Relaxed structures: Fm-3m Mg2Ge(110) on F-43m AlSb(110)

1 cell of Mg2Ge(110) on 1 of AlSb(110), with [1-10] along [1-10]; the film is strained by −2.8% and −2.8% in the plane and +1.4% along its normal. The learned potential PET-MAD placed the film on the substrate, for up to three pairs of terminations. DFT then relaxed up to 6 Å on each side of the interface, with the rest of the substrate held and the rest of the film rigid, and the same atoms of each slab alone.

The interface (11 Al, 10 Ge, 20 Mg and 11 Sb atoms), relaxed in r2SCAN+rVV10:
52
Lattice="4.3594 0 0 0 6.1652 0 0 0 60.48" pbc="T T F"
Sb 2.175 1.735 7.859
Al 4.353 0.486 8.669
Al 2.182 3.056 10.187
Sb 0.002 4.606 10.326
Sb 2.181 1.57 12.44
Al 4.359 0.02 12.485
Al 2.18 3.083 14.642
Sb 0 4.624 14.642
Al 0 0 16.822
Sb 2.18 1.541 16.822
Al 2.18 3.083 19.002
Sb 0 4.624 19.002
Al 0 0 21.182
Sb 2.18 1.541 21.182
Al 2.18 3.083 23.361
Sb 0 4.624 23.361
Sb 2.178 1.522 25.512
Al 4.358 6.153 25.549
Al 2.178 3.104 27.639
Sb 4.357 4.619 27.73
Sb 2.178 1.556 29.789
Al 4.358 6.13 29.945
Mg 2.178 3.357 32.01
Ge 4.358 4.924 32.15
Mg 2.178 0.252 32.324
Mg 4.358 0.367 34.446
Ge 2.178 1.925 34.423
Mg 4.358 3.458 34.405
Mg 2.178 0.379 36.698
Mg 2.178 3.436 36.694
Ge 4.358 4.986 36.691
Mg 4.359 0.355 38.969
Ge 2.178 1.908 38.969
Mg 4.357 3.461 38.968
Mg 2.177 0.379 41.242
Mg 2.179 3.438 41.243
Ge 4.358 4.991 41.243
Mg 4.359 0.355 43.517
Ge 2.178 1.908 43.517
Mg 4.357 3.461 43.517
Mg 2.177 0.379 45.791
Mg 2.179 3.438 45.791
Ge 4.358 4.991 45.791
Mg 4.359 0.355 48.065
Ge 2.178 1.908 48.065
Mg 4.357 3.461 48.065
Mg 2.18 0.403 50.363
Mg 2.18 3.413 50.363
Ge 4.358 4.99 50.383
Mg 0 0.458 52.556
Mg 0 3.36 52.553
Ge 2.181 1.91 52.657

The strained slab of Fm-3m Mg2Ge(110) alone (10 Ge and 20 Mg atoms), relaxed in r2SCAN+rVV10:
30
Lattice="4.3594 0 0 0 6.1652 0 0 0 33.6" pbc="T T F"
Ge 4.358 4.985 6.499
Mg 2.178 0.273 6.622
Mg 2.178 3.532 6.621
Mg 4.358 0.322 8.82
Ge 2.178 1.903 8.795
Mg 4.358 3.484 8.82
Mg 2.178 0.366 11.107
Mg 2.177 3.439 11.107
Ge 4.357 4.986 11.128
Mg 4.357 0.35 13.382
Ge 2.177 1.903 13.382
Mg 4.356 3.456 13.381
Mg 2.176 0.374 15.655
Mg 2.178 3.432 15.656
Ge 4.356 4.986 15.656
Mg 4.357 0.35 17.93
Ge 2.177 1.903 17.93
Mg 4.356 3.456 17.929
Mg 2.176 0.374 20.203
Mg 2.178 3.432 20.204
Ge 4.356 4.986 20.204
Mg 4.357 0.35 22.478
Ge 2.177 1.903 22.478
Mg 4.356 3.456 22.477
Mg 2.179 0.398 24.776
Mg 2.179 3.408 24.776
Ge 4.357 4.985 24.795
Mg 4.358 0.453 26.968
Mg 4.358 3.355 26.966
Ge 2.18 1.904 27.07
